Relaxed surfaces of KNaTc2O6 (P4/mmm)

Miller indices refer to the conventional cell with roughly a = 3.9 Å, c = 7.7 Å. A slab's termination, or an adsorbate's site, needn't be the most stable one. Unless it was free, the lattice is the bulk crystal's, which may come from another functional.

A (001) slab (4 K, 4 Na, 24 O and 8 Tc atoms), relaxed in r2SCAN with the first 20 atoms held:
40
Lattice="3.8545 0 0 0 7.7232 0 0 0 29.0407" pbc="T T F"
O 1.927 0 11.573
O 0 1.931 11.575
Tc 1.927 1.931 11.597
O 1.927 3.862 11.573
O 0 5.792 11.575
Tc 1.927 5.792 11.597
K 0 0 13.546
O 1.927 1.931 13.546
K 0 3.862 13.546
O 1.927 5.792 13.546
O 1.927 0 15.519
O 0 1.931 15.516
Tc 1.927 1.931 15.495
O 1.927 3.862 15.519
O 0 5.792 15.516
Tc 1.927 5.792 15.495
Na 0 0 17.403
O 1.927 1.931 17.403
Na 0 3.862 17.403
O 1.927 5.792 17.403
O 0 1.931 7.599
O 0 5.792 7.599
O 1.927 0 7.671
O 1.927 3.862 7.671
Tc 1.927 1.931 7.796
Tc 1.927 5.792 7.796
O 1.927 1.931 9.632
O 1.927 5.792 9.632
Na 0 0 9.677
Na 0 3.862 9.677
O 1.927 0 19.277
O 0 1.931 19.274
Tc 1.927 1.931 19.329
O 1.927 3.862 19.277
O 0 5.792 19.274
Tc 1.927 5.792 19.329
O 1.927 1.931 21.155
O 1.927 5.792 21.155
K 0 0 21.331
K 0 3.862 21.331

A (100) slab (4 K, 4 Na, 24 O and 8 Tc atoms), relaxed in r2SCAN with the first 20 atoms held:
40
Lattice="3.8545 0 0 0 7.7149 0 0 0 29.0756" pbc="T T F"
O 1.927 0 11.642
Tc 1.927 1.949 11.642
O 0 1.971 11.642
O 1.927 3.857 11.642
O 0 5.744 11.642
Tc 1.927 5.766 11.642
K 0 0 13.572
O 1.927 1.973 13.572
Na 0 3.857 13.572
O 1.927 5.742 13.572
O 1.927 0 15.503
Tc 1.927 1.949 15.503
O 0 1.971 15.503
O 1.927 3.857 15.503
O 0 5.744 15.503
Tc 1.927 5.766 15.503
K 0 0 17.434
O 1.927 1.973 17.434
Na 0 3.857 17.434
O 1.927 5.742 17.434
O 0 1.938 7.597
O 1.927 3.857 7.618
O 0 5.776 7.597
O 1.927 -0.001 7.69
Tc 1.927 1.942 7.8
Tc 1.927 5.772 7.8
O 1.927 2.018 9.65
O 1.927 5.696 9.65
K 0 0 9.666
Na 0 3.857 9.725
O 0 1.957 19.347
O 1.927 3.857 19.301
O 0 5.758 19.347
O 1.927 0 19.39
Tc 1.927 1.943 19.39
Tc 1.927 5.771 19.39
Na 0 3.857 21.001
O 1.927 2.021 21.205
O 1.927 5.695 21.205
K 0 0 21.435

A (102) slab (4 K, 4 Na, 24 O and 8 Tc atoms), relaxed in r2SCAN with the first 16 atoms held:
40
Lattice="3.8545 0 0 0 10.9164 0 0 0 26.5078" pbc="T T F"
O 0 2.694 11.844
Tc 1.927 2.709 11.859
K 0 5.452 11.874
O 0 8.211 11.903
Tc 1.927 8.196 11.888
Na 0 10.911 11.874
O 1.927 1.326 13.207
O 1.927 4.086 13.238
O 1.927 9.545 13.238
O 1.927 6.847 13.27
K 0 2.72 14.603
O 0 5.479 14.632
Tc 1.927 5.464 14.617
Na 0 8.179 14.603
O 0 10.878 14.573
Tc 1.927 10.893 14.588
O 1.927 6.157 7.543
O 1.927 10.232 7.624
K 0 8.193 7.846
O 0 5.429 9.157
Tc 1.927 5.576 9.181
O 0 0.018 9.267
Tc 1.927 10.836 9.254
Na 0 2.805 9.494
O 1.927 1.553 10.182
O 1.927 4.083 10.343
O 1.927 6.941 10.377
O 1.927 9.622 10.574
O 1.927 9.468 15.904
O 1.927 1.232 16.098
O 1.927 4.091 16.133
O 1.927 6.62 16.293
Na 0 5.369 16.983
O 0 8.155 17.211
Tc 1.927 8.253 17.223
Tc 1.927 2.598 17.294
O 0 2.744 17.318
K 0 10.899 18.627
O 1.927 2.019 18.933
O 1.927 8.861 18.852

A (201) slab (12 K, 12 Na, 72 O and 24 Tc atoms, net moment 2.6 μB), relaxed in r2SCAN:
120
Lattice="7.7232 0 0 0 15.904 0 0 0 26.7789" pbc="T T F"
O 1.925 6.951 7.141
K 3.856 15.545 7.644
O 1.94 3.917 8.07
O 5.785 3.832 8.152
Tc 1.923 5.737 8.347
O 3.941 5.723 8.435
O 7.643 5.705 8.434
O 5.723 13.708 8.471
O 1.993 13.768 8.454
Tc 5.788 5.592 8.574
O 3.875 2.145 8.944
Na 0.017 12.249 8.926
Na 3.846 12.192 9.04
O 7.716 2.273 9.099
Tc 5.812 2.213 9.168
Tc 1.927 2.297 9.154
O 1.925 10.581 9.246
K 0.038 8.485 9.341
K 3.82 8.478 9.349
O 5.796 10.567 9.256
O 5.815 0.364 9.535
O 1.917 0.415 9.559
O 5.797 6.667 10.035
O 1.927 6.347 10.07
O 0.001 14.404 10.137
Tc 5.805 14.415 10.1
Tc 1.917 14.458 10.093
O 3.859 14.478 10.172
O 1.948 12.676 10.848
O 1.992 3.035 10.88
O 5.723 2.955 10.894
Na 0.035 4.634 10.871
Na 3.836 4.656 10.887
O 5.772 12.664 10.89
Tc 5.794 10.75 11.038
Tc 1.928 10.759 11.031
O 0.006 10.795 11.07
O 3.854 10.765 11.069
O 1.921 8.864 11.378
O 5.801 8.892 11.435
K 0.01 0.964 11.478
K 3.852 0.969 11.48
O 0.005 6.978 11.973
Tc 1.929 7.016 12.032
O 3.857 6.986 11.966
Tc 5.794 7.035 12.016
O 1.915 15.011 11.97
O 5.808 15.028 11.95
Na 0.013 13.077 12.439
Na 3.848 13.099 12.439
O 5.791 5.167 12.477
O 1.933 5.175 12.559
O 0.001 3.311 12.902
O 3.86 3.316 12.933
O 1.93 11.137 12.938
Tc 1.936 3.295 12.999
Tc 5.788 3.302 12.974
O 5.793 11.118 12.97
O 1.931 1.399 13.382
O 5.793 1.403 13.397
K 0 9.353 13.391
K 3.861 9.353 13.388
O 1.931 7.589 13.809
O 5.792 7.57 13.841
Tc 1.926 15.404 13.805
Tc 5.797 15.412 13.78
O 7.722 15.39 13.846
O 3.863 15.395 13.877
O 5.794 13.531 14.22
Na 3.874 5.629 14.339
Na 7.709 5.608 14.339
O 1.929 13.54 14.302
Tc 5.79 11.69 14.747
O 1.946 3.679 14.829
O 5.776 3.695 14.809
Tc 1.932 11.672 14.763
O 3.866 11.728 14.806
O 7.718 11.72 14.812
K 3.871 1.838 15.3
K 7.714 1.833 15.299
O 1.94 9.814 15.344
O 5.782 9.843 15.401
O 3.867 7.911 15.709
Tc 5.789 7.948 15.748
O 7.716 7.942 15.71
Tc 1.932 7.957 15.741
O 1.91 6.043 15.889
O 5.81 6.031 15.931
Na 3.897 14.073 15.908
Na 7.698 14.051 15.892
O 5.854 15.672 15.899
O 1.862 15.752 15.885
O 7.721 4.229 16.607
O 3.863 4.303 16.642
Tc 5.779 4.249 16.686
Tc 1.943 4.292 16.679
O 1.936 12.039 16.744
O 5.788 12.36 16.709
O 1.953 2.439 17.244
O 5.779 2.388 17.219
K 3.9 10.221 17.438
K 7.681 10.229 17.43
O 1.935 8.139 17.523
O 5.787 8.126 17.533
Tc 5.788 0.505 17.625
Tc 1.951 0.59 17.611
O 3.854 0.529 17.679
Na 7.708 6.515 17.738
O 0.013 0.658 17.835
Na 3.878 6.457 17.853
Tc 1.927 13.115 18.205
O 5.855 4.938 18.325
O 1.862 4.999 18.308
O 0.08 12.984 18.344
O 3.781 13.002 18.345
Tc 5.785 12.97 18.432
O 1.924 14.874 18.627
O 5.802 14.789 18.709
K 7.717 3.162 19.135
O 5.786 11.755 19.637
